Relaxed surfaces of AgGaTe2 (I-42d)

Miller indices refer to the conventional cell with roughly a = 6.3 Å, c = 11.9 Å. A slab's termination, or an adsorbate's site, needn't be the most stable one. Unless it was free, the lattice is the bulk crystal's, which may come from another functional.

A (110) slab with NH3 added as an adsorbate (4 Ag, 4 Ga, 3 H, 1 N and 8 Te atoms), relaxed in r2SCAN with the first 8 atoms held:
20
Lattice="7.5522 0 0 -2.1868 7.2287 0 0 0 21.3264" pbc="T T F"
Te 2.636 6.575 5.699
Te -0.079 2.676 6.064
Ag 2.274 4.075 6.641
Ga 6.974 0.173 6.658
Te -1.021 6.255 8.201
Ag 3.776 0 8.288
Ga -1.093 3.614 8.288
Te 3.952 2.781 8.375
Te 0.194 2.713 10.427
Ga 2.681 3.636 10.539
Te 2.823 6.296 10.567
Ag -1.965 7.025 10.774
Ag 6.182 4.154 12.15
Ga 3.622 0.149 12.514
Te 3.79 2.787 12.77
Te -0.865 6.56 13.291
H 3.719 7.102 13.833
N 2.765 6.81 14.049
H 2.772 5.794 14.123
H 2.511 7.193 14.954

A (110) slab with NH3 added as an adsorbate (4 Ag, 4 Ga, 3 H, 1 N and 8 Te atoms), relaxed in r2SCAN with the first 8 atoms held:
20
Lattice="7.5522 0 0 -2.1868 7.2287 0 0 0 21.3264" pbc="T T F"
Te 2.636 6.575 5.699
Te -0.079 2.676 6.064
Ag 2.274 4.075 6.641
Ga 6.974 0.173 6.658
Te -1.021 6.255 8.201
Ag 3.776 0 8.288
Ga -1.093 3.614 8.288
Te 3.952 2.781 8.375
Te 0.18 2.774 10.423
Ga 2.676 3.646 10.524
Te 2.855 6.301 10.624
Ag -1.897 7.189 10.737
Ga 3.205 0.118 12.132
Ag 6.276 3.6 12.638
Te 3.643 2.625 12.748
Te -0.996 6.319 13.202
H 0.072 1.565 14.252
N -0.063 2.561 14.412
H 0.865 2.971 14.431
H -0.471 2.678 15.331

A (110) slab (4 Ag, 4 Ga and 8 Te atoms), relaxed in r2SCAN with the first 8 atoms held:
16
Lattice="7.5522 0 0 -2.1868 7.2287 0 0 0 21.3264" pbc="T T F"
Te 2.636 6.575 5.699
Te -0.079 2.676 6.064
Ag 2.274 4.075 6.641
Ga 6.974 0.173 6.658
Te -1.021 6.255 8.201
Ag 3.776 0 8.288
Ga -1.093 3.614 8.288
Te 3.952 2.781 8.375
Te 0.182 2.717 10.418
Ga 2.669 3.635 10.537
Te 2.848 6.293 10.604
Ag -1.903 7.07 10.769
Ga 3.304 0.191 12.173
Ag 6.127 4.083 12.166
Te 3.729 2.71 12.748
Te -0.928 6.492 13.299
